Relaxed structures from a DFT study of cyclo[CH2CH2CH2CHCH2CH2CHCH] adsorbed on Ir(211)

They can include metastable forms and reference structures, such as a clean host or a free molecule. Learned potentials proposed many of the starting structures, and made any amorphous part.

A slab (C8H13Ir72), relaxed in rev-vdW-DF2 with the first 36 atoms held:
93
Lattice="10.5678 0 0 -2.1136 10.3543 0 0 0 25" pbc="T T F"
Ir 9.511 0.863 6
Ir 7.397 2.589 6
Ir 5.284 4.314 6
Ir 3.17 6.04 6
Ir 1.057 7.766 6
Ir -1.057 9.492 6
Ir 3.523 0 6.788
Ir 1.409 1.726 6.788
Ir -0.705 3.451 6.788
Ir 7.75 5.177 6.788
Ir 5.636 6.903 6.788
Ir 3.523 8.629 6.788
Ir 5.988 0.863 7.575
Ir 3.875 2.589 7.575
Ir 1.761 4.314 7.575
Ir -0.352 6.04 7.575
Ir 8.102 7.766 7.575
Ir 5.988 9.492 7.575
Ir 0 0 8.363
Ir 8.454 1.726 8.363
Ir 6.341 3.451 8.363
Ir 4.227 5.177 8.363
Ir 2.114 6.903 8.363
Ir 0 8.629 8.363
Ir 2.466 0.863 9.151
Ir 0.352 2.589 9.151
Ir 8.806 4.314 9.151
Ir 6.693 6.04 9.151
Ir 4.579 7.766 9.151
Ir 2.466 9.492 9.151
Ir 7.045 0 9.938
Ir 4.932 1.726 9.938
Ir 2.818 3.451 9.938
Ir 0.705 5.177 9.938
Ir -1.409 6.903 9.938
Ir 7.045 8.629 9.938
Ir 9.495 0.838 10.721
Ir 7.378 2.569 10.717
Ir 5.268 4.298 10.714
Ir 3.157 6.023 10.719
Ir 1.042 7.749 10.716
Ir -1.072 9.469 10.721
Ir 1.393 1.704 11.45
Ir 9.84 3.422 11.452
Ir 7.73 5.157 11.455
Ir 5.619 6.881 11.46
Ir 3.505 8.607 11.455
Ir 1.39 10.33 11.455
Ir 1.767 4.322 12.249
Ir 6.01 0.863 12.268
Ir 3.882 2.592 12.255
Ir -0.35 6.049 12.252
Ir 8.089 7.785 12.286
Ir 6.013 9.489 12.302
Ir 0.011 0.012 13.134
Ir 8.451 1.719 13.127
Ir 6.342 3.451 13.139
Ir 4.226 5.179 13.15
Ir 2.107 6.901 13.142
Ir 0 8.635 13.146
Ir 2.446 0.852 13.774
Ir 0.347 2.579 13.771
Ir 8.797 4.292 13.772
Ir 6.686 6.007 13.771
Ir 4.547 7.753 13.776
Ir 2.452 9.476 13.781
Ir 4.845 1.673 14.491
Ir 2.754 3.383 14.503
Ir 0.647 5.098 14.5
Ir 9.135 6.796 14.483
Ir 7.005 8.568 14.585
Ir 4.845 10.278 14.555
H 9.078 1.738 15.931
H 6.736 1.712 16.297
C 7.272 0.746 16.469
H 4.576 7.841 16.588
H 8.741 8.689 16.561
C 7.702 9.055 16.574
H 7.206 7.001 16.73
C 6.744 7.994 16.688
C 8.708 1.147 16.785
H 0.186 0.564 16.873
C 9.787 0.106 17.142
H 3.384 10.102 17.187
C 5.372 7.985 17.343
C 6.492 0.029 17.575
H 8.664 1.862 17.633
H 5.347 7.065 17.953
H 7.709 10.335 18.24
C 5.008 9.164 18.253
H 6.299 0.786 18.363
H 5.886 9.461 18.847
H 4.269 8.798 18.985

A slab (C8H13Ir72), relaxed in rev-vdW-DF2 with the first 36 atoms held:
93
Lattice="10.5678 0 0 -2.1136 10.3543 0 0 0 25" pbc="T T F"
Ir 9.511 0.863 6
Ir 7.397 2.589 6
Ir 5.284 4.314 6
Ir 3.17 6.04 6
Ir 1.057 7.766 6
Ir -1.057 9.492 6
Ir 3.523 0 6.788
Ir 1.409 1.726 6.788
Ir -0.705 3.451 6.788
Ir 7.75 5.177 6.788
Ir 5.636 6.903 6.788
Ir 3.523 8.629 6.788
Ir 5.988 0.863 7.575
Ir 3.875 2.589 7.575
Ir 1.761 4.314 7.575
Ir -0.352 6.04 7.575
Ir 8.102 7.766 7.575
Ir 5.988 9.492 7.575
Ir 0 0 8.363
Ir 8.454 1.726 8.363
Ir 6.341 3.451 8.363
Ir 4.227 5.177 8.363
Ir 2.114 6.903 8.363
Ir 0 8.629 8.363
Ir 2.466 0.863 9.151
Ir 0.352 2.589 9.151
Ir 8.806 4.314 9.151
Ir 6.693 6.04 9.151
Ir 4.579 7.766 9.151
Ir 2.466 9.492 9.151
Ir 7.045 0 9.938
Ir 4.932 1.726 9.938
Ir 2.818 3.451 9.938
Ir 0.705 5.177 9.938
Ir -1.409 6.903 9.938
Ir 7.045 8.629 9.938
Ir 9.5 0.843 10.713
Ir 7.378 2.568 10.721
Ir 5.264 4.292 10.719
Ir 3.155 6.021 10.715
Ir 1.041 7.747 10.719
Ir -1.072 9.47 10.715
Ir 1.395 1.703 11.453
Ir 9.847 3.431 11.453
Ir 7.724 5.151 11.454
Ir 5.617 6.88 11.453
Ir 3.505 8.608 11.454
Ir 1.394 10.331 11.455
Ir 6.014 0.859 12.304
Ir 3.904 2.584 12.274
Ir 1.773 4.319 12.253
Ir -0.356 6.057 12.256
Ir 8.084 7.786 12.29
Ir 5.985 9.502 12.268
Ir 0.009 0.02 13.131
Ir 8.466 1.729 13.105
Ir 2.114 6.903 13.148
Ir -0.011 8.629 13.143
Ir 6.339 3.445 13.151
Ir 4.23 5.174 13.152
Ir 2.463 0.861 13.784
Ir 0.349 2.581 13.77
Ir 8.802 4.311 13.771
Ir 6.683 6.014 13.777
Ir 4.567 7.717 13.754
Ir 2.413 9.47 13.761
Ir 2.746 3.402 14.496
Ir 0.644 5.11 14.5
Ir 9.106 6.821 14.507
Ir 7.045 8.57 14.525
Ir 4.894 1.644 14.568
Ir 4.847 10.239 14.586
H 8.063 2.305 15.591
H 6.74 9.078 16.392
C 5.961 9.944 16.373
H 4.465 8.405 16.514
C 5.296 2.018 16.607
C 4.615 9.485 16.619
H 9.707 0.902 16.741
C 8.011 2.189 16.689
H 3.983 0.285 16.809
H 4.526 2.804 16.75
H 6.566 3.706 16.88
C 8.647 0.83 17.036
C 6.605 2.633 17.134
H 8.703 2.953 17.088
C 4.804 0.774 17.36
C 3.761 10.101 17.716
H 8.642 0.673 18.134
H 6.547 2.589 18.243
H 3.261 9.27 18.239
H 4.352 1.123 18.311
H 6.556 0.205 18.454

A slab (C8H13Ir72), relaxed in rev-vdW-DF2 with the first 36 atoms held:
93
Lattice="10.5678 0 0 -2.1136 10.3543 0 0 0 25" pbc="T T F"
Ir 9.511 0.863 6
Ir 7.397 2.589 6
Ir 5.284 4.314 6
Ir 3.17 6.04 6
Ir 1.057 7.766 6
Ir -1.057 9.492 6
Ir 3.523 0 6.788
Ir 1.409 1.726 6.788
Ir -0.705 3.451 6.788
Ir 7.75 5.177 6.788
Ir 5.636 6.903 6.788
Ir 3.523 8.629 6.788
Ir 5.988 0.863 7.575
Ir 3.875 2.589 7.575
Ir 1.761 4.314 7.575
Ir -0.352 6.04 7.575
Ir 8.102 7.766 7.575
Ir 5.988 9.492 7.575
Ir 0 0 8.363
Ir 8.454 1.726 8.363
Ir 6.341 3.451 8.363
Ir 4.227 5.177 8.363
Ir 2.114 6.903 8.363
Ir 0 8.629 8.363
Ir 2.466 0.863 9.151
Ir 0.352 2.589 9.151
Ir 8.806 4.314 9.151
Ir 6.693 6.04 9.151
Ir 4.579 7.766 9.151
Ir 2.466 9.492 9.151
Ir 7.045 0 9.938
Ir 4.932 1.726 9.938
Ir 2.818 3.451 9.938
Ir 0.705 5.177 9.938
Ir -1.409 6.903 9.938
Ir 7.045 8.629 9.938
Ir 9.492 0.844 10.711
Ir 7.384 2.568 10.718
Ir 5.269 4.296 10.72
Ir 3.155 6.018 10.717
Ir 1.047 7.743 10.714
Ir -1.072 9.472 10.714
Ir 5.618 6.883 11.45
Ir 1.388 1.697 11.454
Ir 9.84 3.429 11.463
Ir 7.736 5.152 11.456
Ir 3.509 8.601 11.456
Ir 1.396 10.333 11.451
Ir 5.999 0.865 12.254
Ir 3.884 2.599 12.253
Ir 1.753 4.328 12.277
Ir -0.36 6.06 12.293
Ir 8.119 7.769 12.274
Ir 6.006 9.494 12.264
Ir 8.456 1.704 13.146
Ir 6.345 3.45 13.148
Ir 4.227 5.177 13.146
Ir 2.121 6.912 13.141
Ir 0.014 8.626 13.091
Ir 8.454 10.345 13.131
Ir 2.465 0.846 13.771
Ir 0.349 2.553 13.778
Ir 8.816 4.263 13.759
Ir 6.657 6.028 13.751
Ir 4.574 7.755 13.787
Ir 2.456 9.479 13.775
Ir 4.877 1.646 14.502
Ir 2.776 3.361 14.503
Ir 0.704 5.082 14.516
Ir 4.865 10.289 14.502
Ir 9.102 6.831 14.602
Ir 6.995 8.528 14.561
H -0.75 9.192 15.573
H 8.46 4.648 16.001
C -1.14 8.327 16.133
C 8.717 5.673 16.377
H 6.597 5.887 16.468
C 7.993 8.603 16.464
H 0.29 5.205 16.553
H 0.887 7.928 16.604
H 7.816 9.661 16.739
C 7.46 6.154 17.109
C -0.597 5.503 17.216
C -0.065 7.988 17.164
C 7.348 7.65 17.462
H 6.283 7.904 17.587
H 0.034 8.869 17.829
H -0.705 4.624 17.882
H 7.343 5.557 18.036
C -0.208 6.733 18.021
H 7.818 7.842 18.445
H 0.742 6.548 18.549
H -0.967 6.879 18.807

A slab (C8H13Ir72), relaxed in rev-vdW-DF2 with the first 36 atoms held:
93
Lattice="10.5678 0 0 -2.1136 10.3543 0 0 0 25" pbc="T T F"
Ir 9.511 0.863 6
Ir 7.397 2.589 6
Ir 5.284 4.314 6
Ir 3.17 6.04 6
Ir 1.057 7.766 6
Ir -1.057 9.492 6
Ir 3.523 0 6.788
Ir 1.409 1.726 6.788
Ir -0.705 3.451 6.788
Ir 7.75 5.177 6.788
Ir 5.636 6.903 6.788
Ir 3.523 8.629 6.788
Ir 5.988 0.863 7.575
Ir 3.875 2.589 7.575
Ir 1.761 4.314 7.575
Ir -0.352 6.04 7.575
Ir 8.102 7.766 7.575
Ir 5.988 9.492 7.575
Ir 0 0 8.363
Ir 8.454 1.726 8.363
Ir 6.341 3.451 8.363
Ir 4.227 5.177 8.363
Ir 2.114 6.903 8.363
Ir 0 8.629 8.363
Ir 2.466 0.863 9.151
Ir 0.352 2.589 9.151
Ir 8.806 4.314 9.151
Ir 6.693 6.04 9.151
Ir 4.579 7.766 9.151
Ir 2.466 9.492 9.151
Ir 7.045 0 9.938
Ir 4.932 1.726 9.938
Ir 2.818 3.451 9.938
Ir 0.705 5.177 9.938
Ir -1.409 6.903 9.938
Ir 7.045 8.629 9.938
Ir 9.495 0.842 10.716
Ir 7.378 2.568 10.709
Ir 5.265 4.296 10.715
Ir 3.154 6.019 10.716
Ir 1.041 7.742 10.714
Ir -1.068 9.473 10.715
Ir 1.393 1.703 11.458
Ir 9.842 3.43 11.454
Ir 7.726 5.16 11.458
Ir 5.621 6.886 11.457
Ir 3.51 8.605 11.454
Ir 1.394 10.33 11.452
Ir 6.015 0.854 12.269
Ir 3.889 2.594 12.259
Ir 1.76 4.332 12.26
Ir -0.37 6.068 12.28
Ir 8.091 7.786 12.28
Ir 6.02 9.472 12.312
Ir 8.467 1.734 13.105
Ir 6.344 3.451 13.139
Ir 2.109 6.911 13.148
Ir 0.006 8.645 13.123
Ir -2.106 10.353 13.116
Ir 4.224 5.178 13.162
Ir 2.464 0.858 13.778
Ir 0.351 2.585 13.774
Ir 8.8 4.285 13.768
Ir 6.67 5.998 13.751
Ir 4.529 7.723 13.764
Ir 2.454 9.483 13.771
Ir 6.986 -0.001 14.533
Ir 4.869 1.658 14.497
Ir 2.763 3.384 14.499
Ir 0.649 5.101 14.497
Ir 9.169 6.837 14.531
Ir 6.937 8.572 14.761
H 10.09 0.911 15.937
H 7.606 0.629 16.021
H 9.007 6.835 16.29
C 8.302 7.851 16.317
H -0.705 9.292 16.346
C 6.247 9.992 16.274
H 6.793 6.335 16.376
C 6.951 7.399 16.595
C 9.536 0.481 16.788
C -1.448 8.895 17.059
H 4.428 9.133 17.051
H 9.132 1.338 17.363
C 5.463 9.281 17.39
C 6.071 7.911 17.716
C 8.371 10.064 17.709
H -0.864 8.376 17.843
H 5.265 7.181 17.879
H 0.679 0.419 18.07
H 5.415 9.932 18.282
H 6.659 7.939 18.649
H 7.827 9.727 18.605

A slab (C8H13Ir72), relaxed in rev-vdW-DF2 with the first 36 atoms held:
93
Lattice="10.5678 0 0 -2.1136 10.3543 0 0 0 25" pbc="T T F"
Ir 9.511 0.863 6
Ir 7.397 2.589 6
Ir 5.284 4.314 6
Ir 3.17 6.04 6
Ir 1.057 7.766 6
Ir -1.057 9.492 6
Ir 3.523 0 6.788
Ir 1.409 1.726 6.788
Ir -0.705 3.451 6.788
Ir 7.75 5.177 6.788
Ir 5.636 6.903 6.788
Ir 3.523 8.629 6.788
Ir 5.988 0.863 7.575
Ir 3.875 2.589 7.575
Ir 1.761 4.314 7.575
Ir -0.352 6.04 7.575
Ir 8.102 7.766 7.575
Ir 5.988 9.492 7.575
Ir 0 0 8.363
Ir 8.454 1.726 8.363
Ir 6.341 3.451 8.363
Ir 4.227 5.177 8.363
Ir 2.114 6.903 8.363
Ir 0 8.629 8.363
Ir 2.466 0.863 9.151
Ir 0.352 2.589 9.151
Ir 8.806 4.314 9.151
Ir 6.693 6.04 9.151
Ir 4.579 7.766 9.151
Ir 2.466 9.492 9.151
Ir 7.045 0 9.938
Ir 4.932 1.726 9.938
Ir 2.818 3.451 9.938
Ir 0.705 5.177 9.938
Ir -1.409 6.903 9.938
Ir 7.045 8.629 9.938
Ir 9.492 0.843 10.71
Ir 7.382 2.569 10.717
Ir 5.269 4.296 10.716
Ir 3.155 6.018 10.714
Ir 1.046 7.742 10.717
Ir -1.071 9.473 10.715
Ir 5.623 6.881 11.45
Ir 1.393 1.701 11.451
Ir 9.836 3.432 11.468
Ir 7.733 5.156 11.462
Ir 3.509 8.602 11.451
Ir 1.393 10.331 11.454
Ir 6.003 0.87 12.255
Ir 3.887 2.598 12.253
Ir 1.751 4.333 12.271
Ir -0.366 6.067 12.299
Ir 8.122 7.763 12.279
Ir 6.015 9.475 12.273
Ir 0.017 0.003 13.124
Ir 8.46 1.714 13.137
Ir 6.34 3.453 13.149
Ir 4.224 5.176 13.15
Ir 2.124 6.918 13.137
Ir 0.006 8.621 13.095
Ir 2.471 0.853 13.775
Ir 0.359 2.554 13.772
Ir 8.813 4.277 13.761
Ir 6.644 6.022 13.762
Ir 4.566 7.745 13.77
Ir 2.465 9.483 13.775
Ir 4.884 1.647 14.502
Ir 2.779 3.369 14.497
Ir 0.72 5.087 14.506
Ir 6.963 8.637 14.546
Ir 4.871 10.276 14.494
Ir 9.124 6.799 14.686
H -0.472 9.071 15.748
H 8.635 4.362 15.904
C -0.829 8.161 16.248
H 7.832 9.151 16.164
C 8.874 5.385 16.318
C 8.292 8.084 16.328
H 0.487 4.954 16.472
H 6.749 5.523 16.499
H 1.15 7.628 16.711
C -0.423 5.205 17.132
C 7.631 5.791 17.111
C 0.191 7.693 17.259
C 7.568 7.296 17.407
H 6.518 7.62 17.453
H -0.503 4.285 17.744
H 7.561 5.197 18.043
C -0.036 6.384 18.015
H 0.328 8.511 17.994
H 8.013 7.537 18.387
H 0.89 6.135 18.559
H -0.813 6.505 18.787
